Relaxed structures from a DFT study of WOF4 adsorbed on bare Cu(111)

They can include metastable forms and reference structures, such as a clean host or a free molecule. Learned potentials proposed many of the starting structures, and made any amorphous part.

A slab (64 Cu, 4 F, 1 O and 1 W atoms), relaxed in r2SCAN+rVV10 with the first 32 atoms held:
70
Lattice="10.07 0 0 -5.035 8.7209 0 0 0 27" pbc="T T F"
Cu 0 1.454 5
Cu 2.518 1.454 5
Cu 5.035 1.454 5
Cu 7.553 1.454 5
Cu -1.259 3.634 5
Cu 1.259 3.634 5
Cu 3.776 3.634 5
Cu 6.294 3.634 5
Cu -2.518 5.814 5
Cu 0 5.814 5
Cu 2.518 5.814 5
Cu 5.035 5.814 5
Cu -3.776 7.994 5
Cu -1.259 7.994 5
Cu 1.259 7.994 5
Cu 3.776 7.994 5
Cu 1.259 0.727 7.056
Cu 3.776 0.727 7.056
Cu 6.294 0.727 7.056
Cu 8.811 0.727 7.056
Cu 0 2.907 7.056
Cu 2.518 2.907 7.056
Cu 5.035 2.907 7.056
Cu 7.553 2.907 7.056
Cu -1.259 5.087 7.056
Cu 1.259 5.087 7.056
Cu 3.776 5.087 7.056
Cu 6.294 5.087 7.056
Cu -2.518 7.267 7.056
Cu 0 7.267 7.056
Cu 2.518 7.267 7.056
Cu 5.035 7.267 7.056
Cu 2.483 0.02 9.101
Cu 4.996 0.023 9.092
Cu 7.518 0.024 9.092
Cu 10.034 0.021 9.096
Cu 1.223 2.201 9.094
Cu 3.739 2.202 9.096
Cu 6.257 2.201 9.097
Cu 8.776 2.2 9.094
Cu -0.038 4.384 9.1
Cu 2.481 4.384 9.103
Cu 4.999 4.382 9.097
Cu 7.516 4.383 9.096
Cu -1.295 6.563 9.1
Cu 1.223 6.558 9.097
Cu 3.737 6.561 9.102
Cu 6.256 6.563 9.094
Cu -0.046 1.481 11.125
Cu 2.472 1.482 11.126
Cu 4.99 1.484 11.121
Cu 7.505 1.483 11.123
Cu -1.308 3.658 11.12
Cu 1.213 3.653 11.12
Cu 3.732 3.659 11.124
Cu 6.247 3.662 11.128
Cu -2.569 5.841 11.12
Cu -0.045 5.845 11.134
Cu 2.468 5.846 11.145
Cu 4.991 5.841 11.124
Cu -3.821 8.021 11.127
Cu -1.301 8.024 11.137
Cu 1.212 8.018 11.107
Cu 3.734 8.025 11.123
F -0.2 5.593 13.813
F 2.352 5.853 13.833
F -0.474 8.139 13.983
F 2.089 8.406 13.98
W 0.943 6.981 14.312
O 0.949 6.88 15.983

A slab (64 Cu, 4 F, 1 O and 1 W atoms), relaxed in r2SCAN+rVV10 with the first 32 atoms held:
70
Lattice="10.07 0 0 -5.035 8.7209 0 0 0 27" pbc="T T F"
Cu 0 1.454 5
Cu 2.518 1.454 5
Cu 5.035 1.454 5
Cu 7.553 1.454 5
Cu -1.259 3.634 5
Cu 1.259 3.634 5
Cu 3.776 3.634 5
Cu 6.294 3.634 5
Cu -2.518 5.814 5
Cu 0 5.814 5
Cu 2.518 5.814 5
Cu 5.035 5.814 5
Cu -3.776 7.994 5
Cu -1.259 7.994 5
Cu 1.259 7.994 5
Cu 3.776 7.994 5
Cu 1.259 0.727 7.056
Cu 3.776 0.727 7.056
Cu 6.294 0.727 7.056
Cu 8.811 0.727 7.056
Cu 0 2.907 7.056
Cu 2.518 2.907 7.056
Cu 5.035 2.907 7.056
Cu 7.553 2.907 7.056
Cu -1.259 5.087 7.056
Cu 1.259 5.087 7.056
Cu 3.776 5.087 7.056
Cu 6.294 5.087 7.056
Cu -2.518 7.267 7.056
Cu 0 7.267 7.056
Cu 2.518 7.267 7.056
Cu 5.035 7.267 7.056
Cu 2.479 0.022 9.09
Cu 4.999 0.022 9.095
Cu 7.517 0.021 9.095
Cu 10.035 0.022 9.092
Cu 1.222 2.2 9.091
Cu 3.739 2.201 9.094
Cu 6.257 2.201 9.097
Cu 8.776 2.2 9.092
Cu -0.038 4.39 9.111
Cu 2.482 4.382 9.094
Cu 4.998 4.382 9.096
Cu 7.515 4.382 9.095
Cu -1.289 6.557 9.111
Cu 1.214 6.558 9.118
Cu 3.74 6.563 9.094
Cu 6.257 6.564 9.091
Cu -0.045 1.48 11.124
Cu 2.471 1.48 11.127
Cu 4.986 1.485 11.125
Cu 7.508 1.484 11.124
Cu -1.314 3.648 11.114
Cu 1.221 3.648 11.111
Cu 3.733 3.657 11.124
Cu 6.244 3.66 11.127
Cu -2.58 5.84 11.115
Cu 2.487 5.837 11.117
Cu 4.993 5.841 11.123
Cu -3.823 8.023 11.123
Cu -1.313 8.035 11.112
Cu 1.217 8.037 11.116
Cu 3.737 8.025 11.118
Cu -0.055 5.836 11.195
O -0.15 5.783 13.459
F 2.628 5.928 13.911
F 1.361 8.118 13.925
W 0.956 6.418 14.58
F 1.232 5.108 15.858
F -0.041 7.297 15.868

A slab (64 Cu, 4 F, 1 O and 1 W atoms), relaxed in rev-vdW-DF2 with the first 32 atoms held:
70
Lattice="10.204 0 0 -5.102 8.8369 0 0 0 27.3591" pbc="T T F"
Cu 0 1.473 5.066
Cu 2.551 1.473 5.066
Cu 5.102 1.473 5.066
Cu 7.653 1.473 5.066
Cu -1.276 3.682 5.066
Cu 1.276 3.682 5.066
Cu 3.826 3.682 5.066
Cu 6.378 3.682 5.066
Cu -2.551 5.891 5.066
Cu 0 5.891 5.066
Cu 2.551 5.891 5.066
Cu 5.102 5.891 5.066
Cu -3.826 8.1 5.066
Cu -1.276 8.1 5.066
Cu 1.276 8.1 5.066
Cu 3.826 8.1 5.066
Cu 1.276 0.737 7.15
Cu 3.826 0.737 7.15
Cu 6.378 0.737 7.15
Cu 8.928 0.737 7.15
Cu 0 2.946 7.15
Cu 2.551 2.946 7.15
Cu 5.102 2.946 7.15
Cu 7.653 2.946 7.15
Cu -1.276 5.155 7.15
Cu 1.276 5.155 7.15
Cu 3.826 5.155 7.15
Cu 6.378 5.155 7.15
Cu -2.551 7.364 7.15
Cu 0 7.364 7.15
Cu 2.552 7.364 7.15
Cu 5.102 7.364 7.15
Cu 2.518 0.018 9.215
Cu 5.069 0.019 9.216
Cu 7.62 0.019 9.214
Cu 10.17 0.021 9.22
Cu 1.242 2.227 9.214
Cu 3.793 2.229 9.216
Cu 6.344 2.228 9.216
Cu 8.895 2.227 9.216
Cu -0.034 4.44 9.212
Cu 2.519 4.438 9.214
Cu 5.068 4.439 9.215
Cu 7.62 4.437 9.215
Cu -1.308 6.647 9.219
Cu 1.241 6.647 9.218
Cu 3.793 6.647 9.215
Cu 6.344 6.648 9.215
Cu -0.04 1.499 11.284
Cu 2.512 1.496 11.271
Cu 5.062 1.496 11.276
Cu 7.61 1.494 11.272
Cu -1.312 3.707 11.27
Cu 1.23 3.706 11.265
Cu 3.787 3.706 11.272
Cu 6.335 3.705 11.27
Cu -2.594 5.917 11.272
Cu -0.04 5.911 11.283
Cu 2.513 5.917 11.273
Cu 5.061 5.916 11.275
Cu -3.867 8.124 11.275
Cu -1.316 8.124 11.274
Cu 1.235 8.124 11.276
Cu 3.785 8.125 11.275
F -1.784 3.723 14.221
F 0.006 5.575 14.239
F 0.064 1.93 14.252
F 1.855 3.782 14.256
W 0.032 3.754 14.679
O 0.016 3.759 16.367

A slab (64 Cu, 4 F, 1 O and 1 W atoms), relaxed in vdW-DF2 with the first 32 atoms held:
70
Lattice="10.6168 0 0 -5.3084 9.1944 0 0 0 28.4661" pbc="T T F"
Cu 0 1.533 5.271
Cu 2.655 1.533 5.271
Cu 5.308 1.533 5.271
Cu 7.963 1.533 5.271
Cu -1.327 3.831 5.271
Cu 1.327 3.831 5.271
Cu 3.981 3.831 5.271
Cu 6.636 3.831 5.271
Cu -2.655 6.13 5.271
Cu 0 6.13 5.271
Cu 2.655 6.13 5.271
Cu 5.308 6.13 5.271
Cu -3.981 8.428 5.271
Cu -1.327 8.428 5.271
Cu 1.327 8.428 5.271
Cu 3.981 8.428 5.271
Cu 1.327 0.766 7.439
Cu 3.981 0.766 7.439
Cu 6.636 0.766 7.439
Cu 9.289 0.766 7.439
Cu 0 3.065 7.439
Cu 2.655 3.065 7.439
Cu 5.308 3.065 7.439
Cu 7.963 3.065 7.439
Cu -1.327 5.363 7.439
Cu 1.327 5.363 7.439
Cu 3.981 5.363 7.439
Cu 6.636 5.363 7.439
Cu -2.655 7.662 7.439
Cu 0 7.662 7.439
Cu 2.655 7.662 7.439
Cu 5.308 7.662 7.439
Cu 2.631 0.012 9.587
Cu 5.286 0.013 9.588
Cu 7.94 0.012 9.587
Cu 10.594 0.014 9.591
Cu 1.305 2.309 9.584
Cu 3.959 2.312 9.588
Cu 6.613 2.312 9.588
Cu 9.266 2.308 9.586
Cu -0.023 4.614 9.581
Cu 2.634 4.612 9.585
Cu 5.285 4.612 9.587
Cu 7.938 4.611 9.585
Cu -1.349 6.91 9.59
Cu 1.304 6.91 9.59
Cu 3.959 6.91 9.587
Cu 6.612 6.91 9.587
Cu -0.022 1.546 11.745
Cu 2.634 1.544 11.736
Cu 5.285 1.545 11.742
Cu 7.937 1.544 11.737
Cu -1.349 3.845 11.721
Cu 1.302 3.845 11.719
Cu 3.96 3.845 11.738
Cu 6.611 3.844 11.737
Cu -2.681 6.145 11.737
Cu -0.024 6.142 11.743
Cu 2.634 6.145 11.738
Cu 5.285 6.144 11.741
Cu -4.004 8.442 11.741
Cu -1.35 8.442 11.741
Cu 1.304 8.442 11.742
Cu 3.958 8.442 11.742
F 0.075 2.022 14.88
F -1.826 3.805 14.856
F 1.856 3.926 14.882
F -0.046 5.71 14.873
W 0.012 3.867 15.365
O 0 3.87 17.072

The free adsorbate (4 F, 1 O and 1 W atoms), relaxed in rev-vdW-DF2:
6
pbc="F F F"
W 0 -0.024 -0.036
O 0.013 -0.979 -1.427
F -1.043 -0.962 1.188
F 1.459 -0.601 0.964
F 1.038 1.462 -0.455
F -1.467 1.104 -0.234

The free adsorbate (4 F, 1 O and 1 W atoms), relaxed in vdW-DF2:
6
pbc="F F F"
W 0 -0.024 -0.035
O 0.014 -0.99 -1.443
F -1.062 -0.977 1.204
F 1.484 -0.612 0.978
F 1.054 1.485 -0.464
F -1.49 1.119 -0.238
